Relaxed structures from a DFT study of interstitial H in amorphous In-Ga-Zn oxide (In:Ga:Zn = 3:1:1)

They can include metastable forms and reference structures, such as a clean host or a free molecule. Learned potentials proposed many of the starting structures, and made any amorphous part.

A periodic cell (Ga14HIn42O98Zn14, charge -1), relaxed in r2SCAN:
169
Lattice="12.9138 0 0 0 12.9138 0 0 0 12.9138" pbc="T T T"
In 4.856 10.672 0.11
O 3.775 12.495 0.234
O 11.577 9.172 0.313
Ga 5.149 0.82 0.43
Ga 9.426 1.357 0.428
O 11.322 1.661 0.379
O 4.078 2.455 0.41
O 8.661 9.706 0.486
O 1.182 5.769 0.617
In 2.003 2.511 0.729
Zn 2.388 9.052 0.938
H 11.21 7.199 1.05
In 0.021 12.8 0.965
O 11.256 4.556 1.063
O 8.584 6.041 1.106
O 5.992 5.159 1.174
O 1.145 10.891 1.225
O 6.394 11.782 1.249
Ga 2.881 5.801 1.262
O 6.218 8.357 1.501
O 6.151 1.556 1.747
O 3.63 7.388 1.653
Ga 12.576 9.787 1.709
O 11.388 11.48 1.716
In 12.504 6.371 1.811
Ga 11.804 2.805 1.87
O 3.823 10.146 1.942
O 1.818 0.689 2.01
O 0.988 8.32 2.047
In 5.211 3.456 2.121
O 8.969 1.118 2.182
O 0.688 3.222 2.156
O 3.206 4.306 2.241
In 7.473 10.064 2.169
In 2.769 11.827 2.436
Ga 7.323 0.216 2.456
In 7.088 6.565 2.575
In 9.789 4.959 2.743
O 12.074 0.936 2.791
In 4.652 8.588 3.112
O 8.379 11.655 3.132
In 10.313 12.582 3.199
O 8.321 8.408 3.343
O 10.818 3.273 3.35
O 11.972 9.304 3.404
O 7.933 4.973 3.609
O 0.803 6.054 3.619
O 10.977 6.503 3.681
Ga 1.39 7.856 3.811
In 0.871 0.888 3.932
In 1.897 4.119 3.896
O 5.751 7.052 4.041
O 6.024 9.983 3.983
O 5.328 3.297 4.122
In 10.244 8.469 4.14
O 1.159 11.614 4.093
O 6.668 0.62 4.246
O 3.847 12.428 4.284
O 3.123 7.896 4.381
Zn 4.46 1.616 4.637
O 2.457 2.119 4.556
O 10.809 11.06 4.74
Ga 12.621 10.468 4.838
O 9.97 0.823 4.993
Zn 6.824 4.247 5.009
In 5.866 11.792 5.003
Zn 8.168 1.416 5.16
In 12.159 5.646 5.23
In 11.211 2.538 5.332
O 0.24 3.773 5.269
O 0.647 8.746 5.256
In 7.348 8.889 5.315
O 2.979 4.845 5.645
In 4.356 6.595 5.556
O 10.461 4.537 5.7
In 2.442 11.536 5.837
O 12.865 1.209 5.881
O 9.254 8.272 5.973
O 8.059 3.134 6.134
O 7.656 10.958 6.112
Zn 1.401 2.495 6.279
In 9.705 11.83 6.3
O 5.753 5.226 6.389
O 5.05 1.848 6.51
O 0.166 11.102 6.537
O 5.839 8.073 6.55
O 2.859 9.728 6.646
O 0.371 6.485 6.753
Ga 1.622 8.312 6.825
O 4.857 11.71 6.856
In 4.336 3.828 7.119
O 8.267 0.49 7.183
Ga 9.489 4.301 7.224
O 3.074 7.123 7.248
Zn 1.859 5.3 7.265
O 2.125 12.792 7.425
In 4.686 9.596 7.529
In 6.927 2.145 7.621
O 2.68 2.518 7.632
Zn 6.794 6.607 7.593
O 10.819 0.017 7.736
In 0.026 0.068 7.748
O 10.634 2.755 7.697
O 10.351 10.371 7.797
Zn 9.47 8.702 7.916
In 3.931 0.66 7.959
O 8.184 5.288 8.029
Zn 12.314 9.966 7.986
In 7.022 11.836 8.075
O 0.681 8.592 8.39
Ga 9.682 1.291 8.509
O 10.836 5.173 8.557
O 6.335 10.038 8.64
O 3.256 4.863 8.7
O 5.857 0.541 8.814
O 5.677 3.366 8.768
O 0.557 4.537 8.826
In 12.564 6.62 8.78
O 8.05 7.853 8.934
Ga 11.845 3.586 9.011
Ga 3.756 6.694 9.016
O 10.918 7.862 9.138
O 8.309 2.332 9.235
O 0.126 1.888 9.28
O 5.608 6.49 9.273
O 12.563 11.509 9.301
O 4.174 8.675 9.378
In 2.025 3.028 9.544
In 9.351 6.33 9.621
In 10.387 11.625 9.605
Zn 6.574 4.826 9.729
O 8.311 11.928 9.707
O 3.491 1.43 10.123
O 2.296 7.041 10.133
In 6.362 8.567 10.072
O 10.394 0.827 10.226
In 5.622 1.935 10.375
In 2.478 9.152 10.474
Zn 9.232 3.079 10.743
O 2.248 11.345 10.748
O 11.233 3.495 10.833
O 8.272 4.894 10.782
Ga 0.422 11.141 10.944
O 12.512 6.312 11.012
O 10.309 10.062 10.951
In 12.104 1.425 11.226
In 11.57 8.353 11.233
O 0.539 9.32 11.208
O 5.895 3.749 11.439
Zn 2.72 0.16 11.457
In 1.542 5.734 11.477
O 2.151 3.717 11.553
O 10.026 6.868 11.635
O 6.222 10.245 11.551
In 7.485 11.881 11.591
O 6.135 0.574 11.814
O 6.773 7.321 11.777
Zn 4.105 3.989 11.962
O 12.184 12.155 11.969
Zn 11.184 5.161 12.072
O 1.102 1.15 12.288
O 3.636 9.004 12.323
O 3.672 5.804 12.436
O 8.663 2.834 12.603
In 7.489 4.584 12.705
O 9.109 12.579 12.656
In 8.586 7.779 12.797
In 5.027 7.361 12.904
In 10.373 10.887 12.866

A periodic cell (Ga14HIn42O98Zn14, charge -1), relaxed in HSE06:
169
Lattice="12.9138 0 0 0 12.9138 0 0 0 12.9138" pbc="T T T"
In 4.885 10.708 0.136
O 3.799 12.512 0.193
O 11.612 9.179 0.29
Ga 5.136 0.853 0.415
Ga 9.423 1.324 0.413
O 11.311 1.655 0.366
O 4.056 2.474 0.431
O 8.709 9.625 0.539
O 1.204 5.807 0.607
In 1.994 2.468 0.715
O 11.277 4.565 1.049
Zn 2.383 9.087 0.98
In 0.019 12.771 0.961
O 8.568 6.015 1.098
H 11.205 7.22 1.133
O 6.027 5.083 1.196
Ga 2.896 5.823 1.273
O 1.131 10.875 1.27
O 6.402 11.741 1.298
O 6.219 8.337 1.517
O 3.599 7.437 1.641
Ga 12.543 9.773 1.736
O 11.372 11.479 1.701
O 6.12 1.531 1.762
Ga 11.816 2.803 1.843
In 12.527 6.361 1.803
O 1.815 0.652 2.006
O 3.838 10.171 1.966
O 0.705 3.214 2.115
In 5.198 3.44 2.146
O 0.961 8.332 2.084
O 8.949 1.08 2.156
In 7.496 10.035 2.178
O 3.228 4.354 2.278
Ga 7.31 0.179 2.457
In 2.742 11.801 2.492
In 7.075 6.535 2.575
In 9.791 4.942 2.707
O 12.081 0.933 2.769
In 4.658 8.577 3.117
O 8.394 11.629 3.131
In 10.307 12.591 3.192
O 10.821 3.268 3.315
O 8.295 8.373 3.379
O 11.891 9.321 3.433
O 7.973 5.001 3.633
O 0.81 6.048 3.612
O 10.98 6.438 3.694
Ga 1.395 7.845 3.824
In 0.857 0.887 3.92
In 1.911 4.115 3.89
O 5.64 6.935 3.951
O 6.032 9.954 4.006
O 5.35 3.271 4.13
In 10.228 8.352 4.12
O 1.147 11.624 4.107
O 6.656 0.58 4.245
O 3.822 12.391 4.325
O 3.121 7.92 4.395
O 2.451 2.104 4.53
Zn 4.458 1.616 4.664
Ga 12.607 10.479 4.847
O 10.879 11.204 4.758
O 9.942 0.86 4.972
Zn 6.827 4.26 5.01
In 5.843 11.768 4.992
Zn 8.134 1.413 5.175
O 0.25 3.74 5.213
In 12.172 5.593 5.219
O 0.653 8.76 5.25
In 11.205 2.521 5.293
In 7.4 8.95 5.348
In 4.346 6.583 5.54
O 2.977 4.838 5.646
O 10.493 4.486 5.726
O 12.857 1.208 5.872
In 2.403 11.533 5.856
O 9.287 8.292 5.97
O 7.685 10.983 6.102
O 8.038 3.136 6.152
Zn 1.413 2.478 6.259
In 9.712 11.853 6.3
O 5.737 5.232 6.392
O 5.039 1.864 6.535
O 5.866 8.079 6.497
O 0.198 11.1 6.546
O 0.347 6.449 6.733
O 2.876 9.752 6.668
Ga 1.638 8.337 6.814
O 4.92 11.706 6.875
In 4.332 3.846 7.138
O 8.251 0.504 7.183
Ga 9.49 4.283 7.234
O 3.08 7.142 7.237
Zn 1.862 5.318 7.262
O 2.128 12.828 7.407
In 4.714 9.585 7.51
In 6.923 2.156 7.641
O 2.669 2.546 7.637
Zn 6.792 6.605 7.586
O 10.813 0.029 7.729
In 0.015 0.071 7.739
O 10.613 2.755 7.747
O 10.36 10.382 7.788
Zn 9.489 8.705 7.927
In 3.925 0.682 7.962
O 8.198 5.292 8.027
Zn 12.325 9.968 7.988
In 6.998 11.849 8.047
O 0.651 8.548 8.348
Ga 9.669 1.284 8.527
O 10.827 5.175 8.575
O 6.373 10.025 8.604
O 3.248 4.894 8.694
In 12.53 6.608 8.747
O 5.841 0.548 8.822
O 5.676 3.378 8.771
O 0.542 4.534 8.823
O 8.059 7.853 8.946
Ga 11.837 3.582 9.024
Ga 3.762 6.719 9.01
O 10.912 7.852 9.147
O 0.125 1.888 9.295
O 8.29 2.309 9.26
O 5.609 6.513 9.26
O 12.558 11.523 9.287
O 4.188 8.713 9.367
In 2.005 3.042 9.541
In 9.342 6.328 9.624
In 10.386 11.617 9.591
Zn 6.553 4.845 9.75
O 8.313 11.936 9.658
O 3.484 1.445 10.111
In 6.376 8.598 10.063
O 10.401 0.796 10.224
O 2.373 7.075 10.195
In 5.6 1.948 10.366
In 2.521 9.18 10.507
Zn 9.22 3.096 10.742
O 2.236 11.345 10.73
O 11.223 3.484 10.835
O 8.253 4.911 10.806
O 10.333 10.073 10.947
Ga 0.412 11.134 10.923
O 12.532 6.319 10.994
O 0.545 9.316 11.146
In 12.097 1.408 11.224
In 11.58 8.351 11.224
Zn 2.721 0.153 11.438
O 5.881 3.74 11.437
O 2.158 3.748 11.531
In 1.555 5.757 11.474
O 6.231 10.302 11.548
In 7.478 11.936 11.52
O 10.037 6.87 11.63
O 6.151 0.619 11.818
O 6.745 7.387 11.776
Zn 4.102 4.011 11.987
O 12.205 12.151 11.968
Zn 11.203 5.162 12.051
O 1.097 1.147 12.279
O 3.652 9.061 12.347
O 3.708 5.824 12.47
O 8.663 2.809 12.601
O 9.095 12.547 12.632
In 7.481 4.527 12.719
In 8.576 7.734 12.786
In 5.007 7.423 12.901
In 10.357 10.856 12.868

A periodic cell (Ga14HIn42O98Zn14, charge -1), relaxed in r2SCAN:
169
Lattice="12.9138 0 0 0 12.9138 0 0 0 12.9138" pbc="T T T"
In 5.22 10.772 0.012
In 5.301 7.149 0.148
In 8.78 7.736 0.066
O 3.872 12.519 0.143
Ga 5.11 0.961 0.42
O 11.298 1.788 0.378
O 4.044 2.554 0.429
Ga 9.372 1.464 0.46
In 1.971 2.475 0.603
O 11.62 8.323 0.65
O 8.719 9.684 0.597
O 1.163 5.853 0.672
Zn 2.317 9.115 0.853
O 11.382 4.825 1.036
In 0.013 12.727 0.961
O 1.057 10.811 1.149
O 6.081 5.221 1.232
Ga 2.869 5.903 1.293
O 8.727 6.018 1.283
O 3.74 7.444 1.605
O 6.382 8.308 1.62
O 11.305 11.263 1.602
O 6.35 11.746 1.611
Ga 11.845 3.046 1.685
In 12.457 6.623 1.748
Ga 12.504 9.68 1.665
O 3.869 10.12 1.672
O 6.047 1.566 1.849
O 1.868 0.618 1.926
O 0.726 3.138 2.105
In 5.211 3.534 2.146
O 1.039 8.306 2.094
O 8.93 1.085 2.189
O 3.255 4.442 2.296
In 7.542 10.073 2.307
In 2.888 11.797 2.34
Ga 7.281 0.228 2.54
In 7.188 6.591 2.702
O 12.111 0.674 2.76
In 9.819 4.975 2.934
In 4.698 8.637 3.053
O 10.873 3.231 3.22
In 10.326 12.536 3.2
O 8.42 11.674 3.3
O 8.398 8.431 3.436
O 12.017 9.303 3.412
O 11.064 6.616 3.534
O 0.83 6.066 3.646
O 7.96 5.004 3.762
Ga 1.45 7.844 3.829
In 0.932 0.846 3.851
In 1.914 4.122 3.864
O 6.027 9.964 4.038
O 1.219 11.565 4.029
O 5.343 3.336 4.152
O 5.859 7.179 4.17
O 6.654 0.63 4.33
O 3.195 7.912 4.329
In 10.281 8.602 4.255
O 3.881 12.35 4.276
O 2.501 2.1 4.487
Zn 4.542 1.606 4.612
Ga 12.673 10.474 4.796
O 10.782 10.94 4.774
O 10.018 0.822 4.966
In 5.894 11.758 5.047
Zn 6.82 4.233 5.09
Zn 8.216 1.391 5.187
O 0.256 3.778 5.237
In 12.213 5.692 5.188
O 0.693 8.762 5.245
In 11.278 2.526 5.259
In 7.298 8.769 5.355
O 10.472 4.574 5.534
In 4.364 6.611 5.548
O 2.986 4.817 5.622
O 0.016 1.19 5.805
In 2.445 11.515 5.799
O 9.249 8.222 6.035
Zn 1.454 2.474 6.22
O 8.086 3.114 6.151
O 7.624 10.834 6.226
In 9.651 11.767 6.3
O 5.727 5.245 6.42
O 5.064 1.816 6.518
O 0.175 11.134 6.49
O 2.914 9.729 6.627
O 5.821 8.108 6.709
O 0.334 6.547 6.769
Ga 1.641 8.337 6.799
O 4.958 11.691 6.945
O 8.244 0.417 7.149
In 4.33 3.798 7.086
Ga 9.517 4.312 7.11
O 3.013 7.074 7.149
Zn 1.82 5.269 7.189
O 2.155 12.74 7.421
O 10.69 2.735 7.531
In 6.937 2.085 7.634
O 2.683 2.479 7.623
Zn 6.77 6.596 7.624
In 0.042 0.1 7.714
In 4.669 9.619 7.677
O 10.829 12.894 7.653
O 10.317 10.338 7.844
O 8.263 5.401 7.865
Zn 12.27 10.046 7.935
In 3.938 0.645 7.976
Zn 9.456 8.645 7.959
In 6.961 11.748 8.131
O 0.699 8.748 8.348
Ga 9.734 1.28 8.399
O 10.843 5.118 8.497
O 0.545 4.452 8.646
O 5.705 3.373 8.737
O 3.273 4.824 8.658
In 12.634 6.55 8.831
O 5.861 0.546 8.887
Ga 11.845 3.532 8.909
Ga 3.631 6.672 8.937
O 8 7.866 9.033
O 8.411 2.358 9.111
O 10.93 7.785 9.145
O 6.079 10.145 9.112
O 0.118 1.86 9.239
O 5.517 6.494 9.323
O 3.881 8.564 9.319
O 12.512 11.569 9.283
In 2.001 3.076 9.525
In 9.342 6.274 9.571
In 10.36 11.611 9.615
Zn 6.501 4.841 9.749
O 1.906 6.856 9.745
O 8.306 11.911 9.698
O 10.403 0.822 10.144
O 3.449 1.437 10.128
In 2.015 9.086 10.089
In 6.257 8.355 10.195
In 5.53 2.029 10.376
O 8.27 4.801 10.627
Zn 9.212 3.024 10.712
O 2.13 11.291 10.724
O 11.247 3.464 10.762
O 12.532 6.283 11.042
Ga 0.311 11.213 10.956
O 10.297 10.036 11.057
In 12.076 1.44 11.199
O 0.229 9.403 11.152
In 11.467 8.245 11.261
Zn 2.727 0.074 11.407
O 5.856 3.869 11.439
O 2.096 3.803 11.538
In 7.297 11.998 11.496
In 1.639 5.975 11.565
O 10.004 6.737 11.643
O 6.247 0.904 11.901
Zn 4.05 4.031 11.937
O 7.075 6.965 11.941
H 3.542 8.469 11.901
O 5.085 8.905 11.903
Zn 11.241 5.09 11.974
O 2.559 8.348 12.037
O 12.057 12.204 11.989
O 1.07 1.085 12.229
O 3.693 5.826 12.466
O 8.735 2.995 12.625
In 7.553 4.771 12.621
O 8.999 12.74 12.575
In 10.17 11.054 12.817

A periodic cell (Ga14HIn42O98Zn14, charge -1), relaxed in HSE06:
169
Lattice="12.9138 0 0 0 12.9138 0 0 0 12.9138" pbc="T T T"
In 5.232 10.792 0.012
In 5.292 7.168 0.144
In 8.748 7.714 0.054
O 3.888 12.524 0.097
Ga 5.106 0.967 0.4
O 11.28 1.809 0.369
O 4.024 2.555 0.441
Ga 9.365 1.466 0.457
In 1.969 2.416 0.603
O 8.743 9.645 0.612
O 1.179 5.885 0.662
O 11.651 8.31 0.662
Zn 2.317 9.101 0.879
O 11.399 4.839 1.036
In 0.017 12.691 0.965
O 6.084 5.198 1.236
O 1.047 10.796 1.196
Ga 2.88 5.908 1.289
O 8.714 6.009 1.276
O 3.745 7.454 1.601
O 6.391 8.291 1.624
O 11.297 11.25 1.599
O 6.361 11.72 1.621
Ga 11.854 3.05 1.674
In 12.478 6.624 1.749
Ga 12.487 9.669 1.695
O 3.874 10.13 1.682
O 6.024 1.55 1.845
O 1.869 0.576 1.93
O 0.74 3.129 2.073
In 5.203 3.525 2.138
O 1.031 8.308 2.13
O 8.915 1.078 2.178
O 3.271 4.471 2.318
In 7.558 10.063 2.304
In 2.852 11.752 2.393
Ga 7.274 0.212 2.536
O 12.115 0.664 2.738
In 7.181 6.58 2.703
In 9.828 4.98 2.889
In 4.711 8.634 3.05
O 10.887 3.254 3.208
In 10.324 12.549 3.207
O 8.435 11.669 3.276
O 8.392 8.427 3.445
O 11.981 9.305 3.445
O 11.077 6.59 3.537
O 0.84 6.061 3.653
In 0.921 0.847 3.84
O 8.008 5.047 3.781
In 1.933 4.121 3.866
Ga 1.459 7.835 3.851
O 6.039 9.956 4.04
O 5.383 3.342 4.127
O 1.194 11.575 4.051
O 5.843 7.163 4.152
In 10.275 8.536 4.245
O 6.639 0.601 4.328
O 3.208 7.918 4.326
O 3.854 12.283 4.292
O 2.507 2.088 4.46
Zn 4.568 1.639 4.621
Ga 12.653 10.483 4.814
O 10.802 11.009 4.781
O 10.01 0.859 4.948
In 5.872 11.741 5.045
Zn 6.843 4.252 5.086
Zn 8.2 1.384 5.197
O 0.276 3.763 5.207
In 12.232 5.662 5.183
In 11.278 2.53 5.252
O 0.704 8.767 5.253
In 7.311 8.795 5.356
In 4.365 6.611 5.54
O 10.509 4.551 5.567
O 2.996 4.815 5.622
O 0.012 1.192 5.791
In 2.422 11.511 5.81
O 9.254 8.246 6.028
Zn 1.474 2.45 6.199
O 8.078 3.114 6.164
O 7.629 10.847 6.224
In 9.649 11.764 6.308
O 5.721 5.252 6.415
O 5.064 1.842 6.524
O 0.184 11.126 6.508
O 2.918 9.745 6.64
O 5.837 8.119 6.691
O 0.316 6.526 6.773
Ga 1.65 8.356 6.808
O 4.973 11.691 6.948
O 8.239 0.42 7.149
In 4.336 3.817 7.102
Ga 9.532 4.309 7.126
O 3.014 7.084 7.138
Zn 1.827 5.282 7.193
O 2.15 12.782 7.387
In 6.944 2.093 7.645
O 2.686 2.502 7.62
O 10.693 2.736 7.556
Zn 6.77 6.596 7.62
O 10.825 12.899 7.635
In 0.028 0.097 7.706
In 4.678 9.615 7.665
O 8.287 5.422 7.853
O 10.312 10.344 7.853
In 3.935 0.663 7.957
Zn 9.461 8.642 7.965
Zn 12.273 10.048 7.955
In 6.953 11.757 8.126
Ga 9.739 1.277 8.403
O 0.701 8.734 8.351
O 10.839 5.114 8.529
O 5.712 3.378 8.739
O 0.54 4.451 8.662
O 3.274 4.841 8.65
In 12.619 6.54 8.828
O 5.848 0.558 8.869
Ga 11.845 3.527 8.928
Ga 3.627 6.689 8.932
O 8.413 2.343 9.119
O 8.004 7.866 9.055
O 6.09 10.132 9.08
O 10.928 7.776 9.153
O 0.117 1.857 9.25
O 5.514 6.514 9.316
O 3.868 8.58 9.301
O 12.489 11.581 9.28
In 1.99 3.071 9.515
In 9.336 6.276 9.576
In 10.341 11.604 9.617
O 8.292 11.908 9.693
Zn 6.474 4.854 9.772
O 1.921 6.859 9.77
O 10.418 0.797 10.134
O 3.446 1.441 10.108
In 2.012 9.079 10.097
In 6.255 8.368 10.184
In 5.514 2.029 10.36
O 8.256 4.815 10.634
Zn 9.2 3.042 10.713
O 2.101 11.287 10.692
O 11.24 3.45 10.77
Ga 0.29 11.205 10.942
O 12.534 6.283 11.034
O 0.218 9.397 11.131
O 10.318 10.052 11.071
In 12.066 1.427 11.205
In 11.466 8.246 11.266
Zn 2.729 0.054 11.381
O 5.834 3.859 11.434
O 2.094 3.798 11.518
In 7.292 12.016 11.492
In 1.628 5.94 11.555
O 10.002 6.755 11.643
O 6.246 0.928 11.884
H 3.565 8.536 11.906
O 5.12 8.92 11.902
Zn 4.035 4.034 11.954
Zn 11.242 5.095 11.97
O 7.055 6.943 11.952
O 2.59 8.412 12.041
O 12.067 12.199 12.002
O 1.06 1.072 12.228
O 3.692 5.837 12.467
O 8.713 2.994 12.626
In 7.527 4.756 12.619
O 9.002 12.737 12.569
In 10.154 11.05 12.83
